Relaxed structures: P63/mmc MoSe2(0001) on I41/a BaMoO4(001)

10 cells of MoSe2(0001) on 3 of BaMoO4(001), with [1-100] along [100]; the film is strained by +1.3% and −2.5% in the plane and +0.5% along its normal. The learned potential PET-MAD placed the film on the substrate, for up to three pairs of terminations. DFT then relaxed up to 6 Å on each side of the interface, with the rest of the substrate held and the rest of the film rigid, and the same atoms of each slab alone.

The interface (18 Ba, 58 Mo, 72 O and 80 Se atoms), relaxed in r2SCAN+rVV10:
228
Lattice="5.5882 0 0 0 16.7646 0 0 0 57.6" pbc="T T F"
O 4.354 2.029 7.05
O 1.219 3.564 7.049
O 4.354 7.617 7.05
O 1.219 9.152 7.049
O 4.354 13.205 7.05
O 1.219 14.741 7.049
Ba 2.793 -0.001 7.985
Mo 5.584 2.792 8.04
Ba 2.793 5.587 7.985
Mo 5.584 8.38 8.04
Ba 2.793 11.176 7.985
Mo 5.584 13.969 8.04
O 0.779 1.482 8.979
O 4.805 4.098 8.988
O 0.779 7.07 8.979
O 4.805 9.687 8.988
O 0.779 12.658 8.979
O 4.805 15.275 8.988
O 3.495 1.492 10.15
O 2.093 4.094 10.15
O 3.495 7.08 10.15
O 2.093 9.683 10.15
O 3.495 12.669 10.15
O 2.093 15.271 10.15
Ba 5.588 0.001 11.13
Mo 2.795 2.794 11.133
Ba 5.588 5.589 11.13
Mo 2.795 8.382 11.133
Ba 5.588 11.177 11.13
Mo 2.795 13.97 11.133
O 1.496 2.102 12.123
O 4.093 3.486 12.123
O 1.496 7.69 12.123
O 4.093 9.074 12.123
O 1.496 13.278 12.123
O 4.093 14.663 12.123
O 4.093 0.692 13.294
O 1.496 4.896 13.294
O 4.093 6.28 13.294
O 1.496 10.484 13.294
O 4.093 11.868 13.294
O 1.496 16.073 13.294
Mo 2.794 0 14.287
Ba 0 2.794 14.287
Mo 2.794 5.588 14.287
Ba 0 8.382 14.287
Mo 2.794 11.176 14.287
Ba 0 13.97 14.287
O 2.102 1.299 15.28
O 3.486 4.29 15.28
O 2.102 6.887 15.28
O 3.486 9.878 15.28
O 2.102 12.475 15.28
O 3.486 15.466 15.28
O 4.896 1.299 16.451
O 0.692 4.29 16.451
O 4.896 6.887 16.451
O 0.692 9.878 16.451
O 4.896 12.475 16.451
O 0.692 15.466 16.451
Mo 0 0 17.444
Ba 2.794 2.794 17.444
Mo 0 5.588 17.444
Ba 2.794 8.382 17.444
Mo 0 11.176 17.444
Ba 2.794 13.97 17.444
O 1.299 0.692 18.436
O 4.29 4.896 18.436
O 1.299 6.28 18.436
O 4.29 10.484 18.436
O 1.299 11.868 18.436
O 4.29 16.073 18.436
O 4.29 2.102 19.607
O 1.299 3.486 19.607
O 4.29 7.69 19.607
O 1.299 9.074 19.607
O 4.29 13.278 19.607
O 1.299 14.663 19.607
Ba 2.797 0.009 20.587
Mo 5.587 2.797 20.602
Ba 2.791 5.582 20.569
Mo 0.003 8.378 20.6
Ba 2.792 11.169 20.583
Mo -0.001 13.973 20.598
O 0.704 1.5 21.589
O 4.875 4.087 21.592
O 0.73 7.1 21.593
O 4.9 9.685 21.584
O 0.716 12.685 21.587
O 4.885 15.268 21.589
O 3.62 7.078 22.62
O 3.573 1.494 22.719
O 1.987 4.117 22.669
O 3.573 12.665 22.678
O 2.032 15.311 22.72
O 2.065 9.717 22.763
Mo 2.769 2.817 23.62
Mo 2.876 8.365 23.615
Mo 2.799 13.97 23.626
Ba 0.005 11.185 23.744
Ba 0.008 5.606 23.766
Ba 5.584 16.76 23.757
O 1.529 2.082 24.622
O 3.964 3.595 24.641
O 1.7 7.574 24.645
O 4.162 9.047 24.596
O 1.562 13.225 24.62
O 4.041 14.676 24.642
Se 0.059 0.797 27.417
Se 2.859 2.473 27.425
Se 0.069 4.154 27.412
Se 2.852 5.829 27.404
Se 0.053 7.504 27.409
Se 2.842 9.182 27.418
Se 0.061 10.86 27.417
Se 2.864 12.535 27.417
Se 0.066 14.215 27.416
Se 2.847 15.895 27.412
Mo 1.94 0.803 29.081
Mo 4.732 2.48 29.075
Mo 1.943 4.152 29.076
Mo 4.729 5.83 29.073
Mo 1.931 7.505 29.071
Mo 4.723 9.177 29.069
Mo 1.942 10.859 29.079
Mo 4.735 12.542 29.079
Mo 1.939 14.213 29.076
Mo 4.729 15.884 29.076
Se 0.058 0.8 30.736
Se 2.859 2.479 30.743
Se 0.062 4.156 30.736
Se 2.854 5.832 30.736
Se 0.056 7.505 30.735
Se 2.852 9.178 30.738
Se 0.059 10.855 30.733
Se 2.858 12.537 30.741
Se 0.064 14.214 30.742
Se 2.854 15.888 30.741
Se 1.972 0.8 33.974
Se 4.766 2.477 33.974
Se 1.972 4.153 33.974
Se 4.766 5.829 33.974
Se 1.972 7.506 33.974
Se 4.766 9.182 33.974
Se 1.972 10.859 33.974
Se 4.766 12.535 33.974
Se 1.972 14.212 33.974
Se 4.766 15.888 33.974
Mo 0.095 0.8 35.639
Mo 2.889 2.477 35.639
Mo 0.095 4.153 35.639
Mo 2.889 5.829 35.639
Mo 0.095 7.506 35.639
Mo 2.889 9.182 35.639
Mo 0.095 10.859 35.639
Mo 2.889 12.535 35.639
Mo 0.095 14.212 35.639
Mo 2.889 15.888 35.639
Se 1.971 0.8 37.304
Se 4.765 2.477 37.304
Se 1.971 4.154 37.304
Se 4.765 5.83 37.304
Se 1.971 7.506 37.304
Se 4.765 9.183 37.304
Se 1.971 10.859 37.304
Se 4.765 12.536 37.304
Se 1.971 14.212 37.304
Se 4.765 15.889 37.304
Se 0.105 0.801 40.564
Se 2.899 2.477 40.564
Se 0.105 4.154 40.564
Se 2.899 5.83 40.564
Se 0.105 7.506 40.564
Se 2.899 9.183 40.564
Se 0.105 10.859 40.564
Se 2.899 12.536 40.564
Se 0.105 14.212 40.564
Se 2.899 15.889 40.564
Mo 1.982 0.8 42.228
Mo 4.776 2.477 42.228
Mo 1.982 4.153 42.228
Mo 4.776 5.829 42.228
Mo 1.982 7.506 42.228
Mo 4.776 9.182 42.228
Mo 1.982 10.859 42.228
Mo 4.776 12.535 42.228
Mo 1.982 14.212 42.228
Mo 4.776 15.888 42.228
Se 0.106 0.799 43.893
Se 2.9 2.476 43.893
Se 0.106 4.152 43.893
Se 2.9 5.829 43.893
Se 0.106 7.505 43.893
Se 2.9 9.182 43.893
Se 0.106 10.858 43.893
Se 2.9 12.535 43.893
Se 0.106 14.211 43.893
Se 2.9 15.888 43.893
Se 1.977 0.802 47.193
Se 4.772 2.478 47.193
Se 1.977 4.155 47.193
Se 4.772 5.831 47.193
Se 1.977 7.508 47.193
Se 4.772 9.184 47.193
Se 1.977 10.861 47.193
Se 4.772 12.537 47.193
Se 1.977 14.214 47.193
Se 4.772 15.89 47.193
Mo 0.099 0.803 48.85
Mo 2.893 2.48 48.85
Mo 0.099 4.156 48.85
Mo 2.893 5.832 48.85
Mo 0.099 7.509 48.85
Mo 2.893 9.185 48.85
Mo 0.099 10.862 48.85
Mo 2.893 12.538 48.85
Mo 0.099 14.215 48.85
Mo 2.893 15.891 48.85
Se 1.978 0.804 50.511
Se 4.772 2.48 50.511
Se 1.978 4.157 50.511
Se 4.772 5.833 50.511
Se 1.978 7.51 50.511
Se 4.772 9.186 50.511
Se 1.978 10.863 50.511
Se 4.772 12.539 50.511
Se 1.978 14.216 50.511
Se 4.772 15.892 50.511

The strained slab of P63/mmc MoSe2(0001) alone (40 Mo and 80 Se atoms), relaxed in r2SCAN+rVV10:
120
Lattice="5.5882 0 0 0 16.7646 0 0 0 38.4" pbc="T T F"
Se 0.098 0.807 7.638
Se 2.892 2.484 7.638
Se 0.098 4.16 7.638
Se 2.892 5.837 7.638
Se 0.098 7.513 7.638
Se 2.892 9.19 7.638
Se 0.098 10.866 7.638
Se 2.892 12.543 7.638
Se 0.098 14.219 7.638
Se 2.892 15.896 7.638
Mo 1.975 0.807 9.3
Mo 4.769 2.484 9.3
Mo 1.975 4.16 9.3
Mo 4.769 5.837 9.3
Mo 1.975 7.513 9.3
Mo 4.769 9.19 9.3
Mo 1.975 10.866 9.3
Mo 4.769 12.543 9.3
Mo 1.975 14.219 9.3
Mo 4.769 15.895 9.3
Se 0.099 0.807 10.963
Se 2.893 2.483 10.963
Se 0.099 4.16 10.963
Se 2.893 5.836 10.963
Se 0.099 7.513 10.963
Se 2.893 9.189 10.963
Se 0.099 10.866 10.963
Se 2.893 12.542 10.963
Se 0.099 14.219 10.963
Se 2.893 15.895 10.963
Se 1.962 0.805 14.239
Se 4.756 2.481 14.239
Se 1.962 4.158 14.239
Se 4.756 5.834 14.239
Se 1.962 7.511 14.239
Se 4.756 9.187 14.239
Se 1.962 10.864 14.239
Se 4.756 12.54 14.239
Se 1.962 14.217 14.239
Se 4.756 15.893 14.239
Mo 0.085 0.805 15.904
Mo 2.879 2.481 15.904
Mo 0.085 4.158 15.904
Mo 2.879 5.834 15.904
Mo 0.085 7.511 15.904
Mo 2.879 9.187 15.904
Mo 0.085 10.864 15.904
Mo 2.879 12.54 15.904
Mo 0.085 14.217 15.904
Mo 2.879 15.893 15.904
Se 1.961 0.805 17.569
Se 4.755 2.482 17.569
Se 1.961 4.158 17.569
Se 4.755 5.835 17.569
Se 1.961 7.511 17.569
Se 4.755 9.188 17.569
Se 1.961 10.864 17.569
Se 4.755 12.541 17.569
Se 1.961 14.217 17.569
Se 4.755 15.894 17.569
Se 0.095 0.805 20.829
Se 2.889 2.482 20.829
Se 0.095 4.158 20.829
Se 2.889 5.835 20.829
Se 0.095 7.511 20.829
Se 2.889 9.188 20.829
Se 0.095 10.864 20.829
Se 2.889 12.541 20.829
Se 0.095 14.217 20.829
Se 2.889 15.894 20.829
Mo 1.972 0.805 22.494
Mo 4.766 2.481 22.494
Mo 1.972 4.158 22.494
Mo 4.766 5.834 22.494
Mo 1.972 7.511 22.494
Mo 4.766 9.187 22.494
Mo 1.972 10.864 22.494
Mo 4.766 12.54 22.494
Mo 1.972 14.217 22.494
Mo 4.766 15.893 22.494
Se 0.097 0.804 24.159
Se 2.891 2.481 24.159
Se 0.097 4.157 24.159
Se 2.891 5.834 24.159
Se 0.097 7.51 24.159
Se 2.891 9.187 24.159
Se 0.097 10.863 24.159
Se 2.891 12.54 24.159
Se 0.097 14.216 24.159
Se 2.891 15.893 24.159
Se 1.968 0.807 27.459
Se 4.762 2.483 27.459
Se 1.968 4.16 27.459
Se 4.762 5.836 27.459
Se 1.968 7.513 27.459
Se 4.762 9.189 27.459
Se 1.968 10.866 27.459
Se 4.762 12.542 27.459
Se 1.968 14.218 27.459
Se 4.762 15.895 27.459
Mo 0.089 0.808 29.115
Mo 2.883 2.484 29.115
Mo 0.089 4.161 29.115
Mo 2.883 5.837 29.115
Mo 0.089 7.514 29.115
Mo 2.883 9.19 29.115
Mo 0.089 10.867 29.115
Mo 2.883 12.543 29.115
Mo 0.089 14.22 29.115
Mo 2.883 15.896 29.115
Se 1.968 0.809 30.776
Se 4.762 2.485 30.776
Se 1.968 4.162 30.776
Se 4.762 5.838 30.776
Se 1.968 7.515 30.776
Se 4.762 9.191 30.776
Se 1.968 10.867 30.776
Se 4.762 12.544 30.776
Se 1.968 14.22 30.776
Se 4.762 15.897 30.776
